Relaxed structures: amorphous Si52K30B10P8 oxide

A learned potential made each cell by melting and quenching, and DFT then relaxed it at 0 K.

A cell of the glass, with its volume free (B4K11O59P3Si20), relaxed in r2SCAN+rVV10:
97
Lattice="11.556 0 0 0 11.556 0 0 0 11.556" pbc="T T T"
O 6.599 2.624 0.221
O 7.828 8.2 0.363
O 4.275 2.746 0.512
B 5.535 3.169 0.849
O 10.721 9.534 0.906
B 0.386 9.964 0.942
O 0.689 11.383 0.908
Si 2.081 0.623 1.037
O 1.541 9.101 1.02
O 8.567 4.088 1.119
O 3.221 5.55 1.162
O 3.253 11.06 1.277
K 11.17 6.944 1.521
O 11.011 3.79 1.594
O 9.396 1.741 1.731
O 5.595 4.229 1.721
P 9.657 3.274 1.887
Si 2.779 9.63 1.927
O 4.037 8.61 2.177
O 2.17 1.642 2.337
Si 4.244 4.96 2.283
K 8.705 9.43 2.529
O 4.814 1.594 2.754
O 7.383 1.04 3.109
O 3.398 3.865 3.15
Si 3.391 2.231 3.219
O 4.727 6.182 3.193
O 9.291 3.237 3.438
O 2.093 9.921 3.39
Si 8.932 1.54 3.475
Si 4.447 7.738 3.513
O 9.986 0.218 3.673
Si 5.947 1.069 3.803
K 0.543 4.051 3.975
O 0.347 6.598 3.966
O 5.724 8.325 4.314
O 5.394 11.197 4.376
O 3.135 7.774 4.478
O 3.215 1.951 4.837
Si 2.278 9.122 4.791
O 5.838 2.141 5.042
O 9.971 8.2 4.954
O 8.777 1.487 5.223
Si 11.432 7.46 5.174
Si 9.546 0.048 5.261
O 8.529 10.323 5.352
O 0.923 8.716 5.546
O 3.21 10.127 5.67
Si 4.711 10.722 5.788
Si 4.478 1.99 5.911
Si 5.995 8.14 5.971
Si 8.934 8.869 6.007
O 7.613 7.975 6.141
K 3.195 5.558 6.253
O 10.672 11.397 6.406
O 0.771 4.351 6.502
O 11.193 6.631 6.583
O 5.684 9.7 6.557
O 4.492 0.536 6.665
O 5.081 7.098 6.658
O 4.252 3.14 7.005
K 1.785 0.488 7.348
P 0.088 5.348 7.389
O 9.645 9.165 7.439
K 8.948 2.662 7.748
Si 10.217 10.67 7.883
O 6.499 2.253 8.23
O 10.482 4.877 8.2
O 1.232 5.948 8.337
Si 5.166 3.005 8.399
O 9.136 11.553 8.587
O 2.361 9.969 8.727
O 0.044 10.525 8.702
O 5.348 4.601 8.807
K 6.59 11.353 8.804
B 1.127 9.598 8.904
K 4.408 8.465 8.97
O 6.554 6.805 9.268
O 0.653 8.343 9.308
O 4.091 2.271 9.427
K 9.273 7.186 9.603
Si 1.046 6.848 9.746
P 6.079 5.537 9.813
O 2.614 6.785 10.343
O 9.005 2.697 10.451
K 11.43 3.688 10.456
O 7.243 4.772 10.493
O 2.707 4.145 10.562
O 6.156 9.586 10.643
O 0.02 6.197 10.726
Si 3.324 2.643 10.783
O 4.95 5.705 10.898
K 9.77 0.159 11.12
Si 3.317 5.57 11.104
O 2.213 1.546 11.228
Si 7.917 3.451 11.254
B 6.966 8.863 11.281

A cell of the glass, with its volume free (B4K13O62P3Si21), relaxed in r2SCAN+rVV10:
103
Lattice="11.6151 0 0 0 11.6151 0 0 0 11.6151" pbc="T T T"
O 8.556 3.134 0.406
O 1.649 5.263 0.417
Si 1.99 1.379 0.535
O 6.855 11.223 0.495
Si 7.51 7.488 0.574
O 5.329 1.698 0.792
O 2.19 2.957 0.794
O 8.725 8.601 0.83
K 10.768 5.045 1.206
K 1.667 7.957 1.186
O 11.239 10.871 1.276
Si 6.261 0.629 1.611
O 4.001 6.661 1.682
O 6.688 7.038 1.841
O 1.854 0.513 1.928
Si 8.085 2.945 1.938
O 7.464 1.496 2.223
O 11.505 2.012 2.22
O 7.075 4.117 2.367
Si 0.017 0.317 2.474
Si 5.239 6.899 2.593
B 10.258 1.938 2.786
O 5.627 11.401 2.826
O 9.431 3.03 2.857
K 2.62 4.573 2.85
O 10.041 0.623 3.143
K 8.919 9.762 3.226
B 2.138 0.241 3.439
O 0.274 5.725 3.483
O 5.149 8.258 3.517
O 5.512 5.719 3.717
O 0.698 8.171 3.676
O 3.202 10.97 3.657
Si 6.333 4.35 3.791
O 0.816 11.397 3.79
O 5.214 3.18 4.047
O 2.403 1.583 4.052
B 0.347 6.847 4.113
Si 4.7 11.196 4.147
O 7.419 4.261 5
P 5.726 8.492 4.968
O 7.22 8.525 4.988
O 5.237 10.018 5.145
O 4.897 0.815 5.185
P 0.426 8.733 5.195
O 10.762 9.493 5.238
O 8.081 1.597 5.394
Si 4.882 2.397 5.436
P 2.061 2.026 5.495
K 10.502 4.588 5.511
O 0.092 7.118 5.525
O 0.845 2.852 5.626
K 10.539 0.558 5.781
O 3.362 2.831 5.896
O 1.648 9.134 5.918
Si 7.576 2.924 6.026
O 4.991 7.666 5.972
O 2.019 0.734 6.379
O 5.974 2.816 6.558
K 2.656 6.78 6.834
K 7.273 11.122 6.765
K 9.306 8.04 7.081
O 8.53 3.497 7.197
K 6.022 5.638 7.63
O 9.505 10.767 7.74
K 4.525 9.505 7.912
Si 1.756 0.645 8.038
O 0.158 0.52 8.261
O 3.477 4.641 8.336
O 9.74 5.533 8.298
O 6.787 8.121 8.284
O 2.525 1.972 8.524
Si 9.02 4.182 8.606
O 0.142 9.528 8.597
O 2.408 10.894 8.634
Si 10.747 10.845 8.667
Si 3.059 3.387 9.193
O 2.483 8.265 9.255
Si 1.609 9.576 9.335
K 0.497 6.091 9.472
O 9.83 3.067 9.588
O 7.639 3.957 9.595
Si 7.394 8.664 9.619
O 7.243 10.311 9.656
O 9.002 8.352 9.845
O 5.483 0.529 10.035
O 4.314 2.921 10.201
O 1.819 3.767 10.196
O 7.945 1.255 10.3
O 10.452 11.032 10.293
Si 8.452 2.783 10.439
Si 6.952 11.608 10.523
K 3.963 6.435 10.693
Si 4.579 1.524 10.948
O 1.247 10.067 10.891
O 6.583 8.052 10.963
Si 9.618 7.752 11.25
O 3.214 0.754 11.303
O 0.659 1.009 11.312
Si 0.062 11.101 11.331
O 11.135 7.496 11.404
B 1.873 4.067 11.557
O 8.601 6.404 11.58

A cell of the glass, with its volume free (B4K11O59P3Si20), relaxed in r2SCAN+rVV10:
97
Lattice="11.3667 0 0 0 11.3667 0 0 0 11.3667" pbc="T T T"
Si 11.196 3.854 0.171
O 0.882 5.1 0.224
Si 1.059 6.697 0.296
K 6.68 9.212 0.42
O 10.951 7.394 0.516
O 4.427 7.976 0.584
K 3.799 0.528 0.688
O 7.801 4.423 0.953
K 11.117 0.558 1.15
O 7.842 1.383 1.381
O 10.693 3.215 1.486
O 2.052 7.042 1.49
Si 3.56 7.606 1.821
K 5.54 3.656 2.026
O 2.013 10.74 2.005
O 2.878 2.846 2.209
O 5.859 11.122 2.177
K 9.617 5.685 2.307
Si 7.254 0.371 2.539
O 4.269 6.376 2.707
O 8.403 10.506 2.747
O 3.258 8.771 2.974
O 0.763 9.052 3.235
P 2.123 9.885 3.211
P 1.899 2.832 3.334
O 0.805 1.85 3.432
O 1.289 4.351 3.484
O 9.648 8.33 3.593
O 7.353 5.989 3.766
O 7.419 1.173 3.948
K 9.742 2.554 3.943
Si 8.514 9.45 3.955
O 0.171 6.655 4.123
Si 11.164 8.219 4.201
O 7.08 8.682 4.177
Si 4.173 6.084 4.289
O 5.301 2.046 4.499
K 4.954 10.431 4.501
O 4.641 4.57 4.615
Si 1.248 5.538 4.565
O 2.388 10.449 4.566
O 2.715 2.753 4.722
Si 6.769 7.186 4.733
O 2.663 6.308 4.807
O 9.276 4.904 4.915
B 8.268 5.691 4.875
B 6.597 1.622 5.02
Si 4.252 3.07 5.129
O 5.186 7.113 5.066
O 8.909 10.087 5.392
O 11.168 8.837 5.705
O 7.3 2.648 5.886
O 7.804 6.656 5.895
O 0.875 4.965 6.036
O 6.39 0.538 6.144
Si 10.173 9.922 6.409
O 10.845 0.044 6.61
O 4.232 2.939 6.742
Si 7.181 1.584 7.121
K 2.339 11.283 7.259
Si 1.424 5.432 7.474
O 8.606 0.989 7.624
K 9.169 4.906 7.566
O 1.317 7.031 7.661
O 2.96 4.987 7.788
Si 10.174 0.826 7.914
O 9.688 9.501 7.89
O 10.802 2.32 8.007
Si 3.425 3.43 8.038
O 2.043 2.567 8.24
O 6.444 2.107 8.438
K 7.087 9.84 8.434
O 0.476 4.641 8.533
Si 0.608 3.043 8.845
O 0.528 9.326 8.878
Si 0.698 7.734 8.984
B 10.503 9.891 9.119
O 4.264 0.683 9.233
O 10.589 11.34 9.216
O 4.363 3.369 9.34
O 10.594 7.063 9.302
O 6.716 7.288 9.405
Si 5.204 1.909 9.494
O 7.643 5.102 9.908
K 4.358 6.378 9.887
B 7.556 6.559 10.058
O 1.657 7.26 10.236
O 9.888 9.325 10.321
O 7.548 0.028 10.431
O 0.467 2.802 10.427
O 8.313 2.7 10.512
Si 9.923 7.748 10.643
O 9.868 4.569 10.755
O 5.874 2.044 11.009
P 8.367 4.18 10.979
O 8.501 7.081 10.998
Si 7.409 1.398 11.155

A cell of the glass, with its volume free (B4K11O59P3Si20), relaxed in r2SCAN+rVV10:
97
Lattice="11.5982 0 0 0 11.5982 0 0 0 11.5982" pbc="T T T"
O 2.159 10.767 0.186
O 0.248 1.017 0.35
O 2.794 1.695 0.311
O 5.383 2.169 0.367
Si 3.889 2.826 0.515
O 9.039 5.7 0.733
O 5.913 7.245 0.735
Si 1.722 0.597 0.799
O 6.923 4.201 1.123
O 9.125 9.349 1.391
K 9.329 0.455 1.577
O 4.005 6.167 1.768
B 5.146 6.973 1.829
Si 8.223 4.896 1.887
O 3.85 3.514 1.967
O 0.076 8.177 2.035
Si 10.318 8.884 2.294
O 1.785 0.521 2.398
O 9.159 3.781 2.578
Si 3.952 4.899 2.795
O 7.657 5.947 2.96
O 5.566 7.383 3.07
K 7.027 9.653 3.285
O 10.645 10.306 3.419
O 8.193 1.477 3.636
O 5.286 4.924 3.706
K 2.042 8.394 3.663
O 2.646 4.845 3.781
O 9.581 8.275 3.833
Si 1.938 0.846 3.949
Si 8.693 2.939 3.972
Si 6.375 6.169 3.978
O 2.82 2.191 4.253
K 5.703 2.226 4.351
O 5.169 11.196 4.382
O 0.494 1.119 4.613
P 10.003 9.561 4.615
O 2.651 11.141 4.597
O 7.743 3.864 4.831
O 10.117 2.875 4.881
Si 2.479 3.669 4.896
K 9.538 5.917 5.115
P 4.063 10.787 5.292
O 0.958 3.614 5.447
O 6.713 6.626 5.428
O 8.941 10.21 5.405
Si 11.485 2.371 5.46
O 11.198 9.1 5.567
O 3.953 9.38 5.734
O 3.517 3.95 6.075
K 8.232 0.947 6.341
O 4.119 0.233 6.526
O 11.394 1.864 7.013
O 5.715 2.69 7.071
O 1.876 0.189 7.233
Si 11.291 9.343 7.181
B 3.09 0.801 7.252
Si 4.289 3.243 7.34
K 7.58 4.524 7.305
K 5.414 7.932 7.331
O 1.217 8.836 7.511
O 11.065 10.891 7.525
O 10.38 5.698 7.658
Si 0.414 0.577 7.804
O 3.232 2.036 7.837
O 10.292 8.403 8.024
O 8.493 2.283 8.511
O 4.167 4.444 8.473
O 3.075 7.415 8.464
Si 10.614 6.89 8.632
K 0.789 4.008 8.728
P 1.773 8.012 8.731
K 6.207 0.892 9.006
O 0.652 6.981 9.07
O 0.559 0.912 9.363
O 6.102 9.802 9.456
O 3.823 10.813 9.531
Si 8.937 2.851 9.892
O 1.73 9.045 9.914
O 8.761 4.493 9.994
Si 4.691 4.66 9.972
B 4.914 9.886 9.95
O 9.829 6.883 10.064
O 6.094 3.858 10.191
O 10.486 2.602 10.378
O 4.972 6.197 10.378
O 9.833 0.001 10.503
Si 10.988 1.034 10.534
O 7.295 6.639 10.523
K 8.596 9.406 10.451
Si 2.894 9.974 10.607
Si 8.743 5.905 10.756
O 3.62 3.965 10.984
O 4.249 9.147 11.009
O 7.95 2.285 11.147
B 6.039 6.706 11.081
Si 6.646 3.123 11.548

A cell of the glass, with its volume free (B4K13O62P3Si21), relaxed in r2SCAN+rVV10:
103
Lattice="11.6532 0 0 0 11.6532 0 0 0 11.6532" pbc="T T T"
O 10.378 4.455 0.281
B 4.908 4.801 0.299
B 7.141 5.992 0.412
O 6.964 11.432 0.359
O 10.03 7.191 0.482
O 8.733 9.404 0.516
O 5.826 5.803 0.643
O 8.133 5.081 0.664
O 0.997 0.995 0.979
O 0.654 6.009 1.015
Si 10.673 5.83 1.057
O 1.604 9.714 1.223
O 4.82 3.718 1.266
Si 7.688 10.331 1.319
O 3.706 0.66 1.368
Si 2.353 1.174 1.959
O 6.543 9.378 1.968
O 2.39 2.828 2.09
O 3.024 5.38 2.055
O 3.965 8.881 2.067
Si 3.578 3.886 2.289
Si 1.604 6.067 2.333
Si 2.33 9.025 2.409
K 10.388 1.9 2.545
O 8.487 11.202 2.45
K 6.044 1.549 2.636
O 10.316 5.727 2.69
O 1.81 7.546 2.835
Si 5.241 9.344 2.931
O 1.834 0.675 3.427
O 0.851 5.211 3.502
O 5.005 10.792 3.615
B 11.17 5.357 3.723
O 4.162 3.755 3.802
B 8.804 10.781 3.778
K 8.879 7.738 3.92
O 2.277 9.735 3.88
O 5.467 8.264 4.129
O 10.142 11.19 4.131
Si 2.014 11.159 4.534
O 8.984 3.111 4.606
O 8.011 10.138 4.577
O 10.706 5.162 4.983
O 5.811 5.516 4.983
Si 4.417 4.653 5.09
Si 4.921 11.345 5.164
O 10.782 9.04 5.345
O 5.707 1.01 5.368
O 0.623 11.145 5.405
Si 9.411 4.305 5.515
O 3.201 5.691 5.456
P 10.791 10.525 5.457
O 3.279 11.454 5.535
Si 5.535 8.478 5.724
O 8.346 5.564 5.766
K 8.113 1.106 6.05
Si 6.856 5.996 6.135
O 5.46 10.049 6.113
O 6.878 7.644 6.219
O 4.618 3.707 6.397
O 4.349 7.764 6.554
O 10.161 11.14 6.673
Si 3.256 6.601 6.818
O 9.843 3.898 7.064
O 1.878 7.26 7.291
O 6.357 5.377 7.561
K 10.66 7.324 7.601
Si 4.987 4.483 7.771
K 8.183 9.707 7.824
K 0.564 0.402 7.956
O 3.803 5.582 8.014
O 1.208 9.541 8.178
K 3.877 10.674 8.23
O 7.744 2.776 8.267
Si 9.281 3.356 8.457
P 1.771 8.23 8.666
O 10.117 2.024 8.933
O 5.242 3.372 8.89
O 3.18 8.367 9.214
Si 6.642 2.783 9.485
O 0.832 7.424 9.526
O 6.279 10.328 9.636
O 9.335 4.44 9.651
O 9.241 8.28 9.768
K 5.307 7.225 9.938
O 8.59 0.144 9.993
O 6.224 1.291 9.968
Si 9.712 1.268 10.334
K 1.577 5.061 10.322
O 1.852 0.108 10.388
Si 6.985 11.527 10.363
O 1.021 2.473 10.568
O 7.206 3.656 10.685
O 11.07 0.5 10.834
K 3.778 2.232 10.849
O 4.128 4.866 10.915
K 11.624 9.439 11.001
P 0.915 1.071 11.061
Si 8.858 4.019 11.229
Si 8.881 8.011 11.265
O 9.198 2.346 11.43
K 3.739 10.194 11.427
O 7.466 7.218 11.529

A cell of the glass, with its volume free (B4K12O62P4Si20), relaxed in r2SCAN+rVV10:
102
Lattice="11.7177 0 0 0 11.7177 0 0 0 11.7177" pbc="T T T"
O 7.978 8.205 0.145
K 7.151 10.751 0.135
O 9.358 4.408 0.259
K 6.914 5.186 0.278
O 2.496 9.769 0.63
O 1.782 5.161 0.718
O 4.74 10.285 0.882
K 2.317 2.34 1.442
O 9.703 2.266 1.7
Si 9.846 3.921 1.664
Si 8.354 8.186 1.652
O 10.018 8.271 1.854
Si 3.436 10.431 1.88
K 3.835 6.582 1.979
O 11.398 4.249 2.067
Si 0.989 5.208 2.217
O 0.438 6.78 2.239
O 7.873 6.807 2.405
O 3.079 0.1 2.49
O 7.696 9.42 2.543
O 9.264 11.521 2.605
O 8.894 4.456 2.897
O 3.468 9.136 2.942
Si 9.723 1.329 3.007
Si 10.987 7.611 2.995
O 2.097 4.817 3.24
O 11.296 1.297 3.476
Si 8.623 5.907 3.547
Si 8.15 10.654 3.452
O 10.062 6.616 3.873
O 11.637 8.803 3.86
O 6.952 11.683 3.854
O 8.693 1.851 4.141
O 4.354 7.423 4.522
P 3.75 8.792 4.467
O 1.052 11.068 4.639
K 3.982 0.677 4.846
O 7.617 5.874 4.8
Si 0.096 0.643 4.855
Si 7.346 1.243 4.887
O 8.785 10.1 4.862
Si 0.855 9.485 4.982
O 2.267 8.719 5.055
O 4.493 9.895 5.138
O 6.156 2.178 5.264
K 5.145 4.76 5.413
O 10.494 0.21 5.647
O 0.92 1.792 5.713
K 6.554 8.54 6.064
Si 9.186 11.123 6.093
O 7.953 0.436 6.235
B 8.066 5.767 6.165
O 8.639 4.473 6.444
O 9.029 6.905 6.432
O 0.12 9.375 6.405
B 1.066 1.561 7.046
O 6.838 5.996 7.076
O 9.556 10.234 7.394
O 0.665 0.315 7.484
K 1.215 5.249 7.722
Si 10.974 9.505 7.739
O 1.714 2.415 7.917
Si 9.252 4.084 7.906
Si 9.671 6.857 7.9
O 1.896 7.706 7.931
O 3.04 9.968 7.957
O 5.642 10.774 7.95
K 6.738 1.91 8.154
O 9.825 2.666 8.15
O 10.317 5.379 8.197
O 3.661 0.784 8.285
O 10.688 8.035 8.334
O 4.347 7.941 8.547
Si 7.22 5.885 8.649
P 2.884 8.524 8.625
Si 4.183 10.99 8.575
B 0.717 11.495 8.742
O 7.913 4.434 8.946
O 8.422 6.969 8.937
B 6.676 10.438 8.927
O 4.707 3.84 8.972
O 0.032 10.33 8.952
Si 2.496 1.58 9.111
O 6.603 9.057 9.284
O 7.474 11.326 9.414
O 1.436 0.449 9.709
O 6.085 6.41 9.686
Si 5.532 7.942 9.725
O 2.742 4.899 10.133
O 2.62 8.826 10.113
O 4.241 10.759 10.176
O 3.123 2.428 10.323
P 3.953 3.837 10.251
O 0.659 6.19 10.435
K 10.209 2.229 10.6
O 0.664 3.628 10.786
P 1.318 4.957 10.943
K 9.916 6.597 11.007
O 4.802 8.243 11.134
Si 3.808 9.601 11.299
K 0.363 8.761 11.358
O 4.607 3.998 11.576
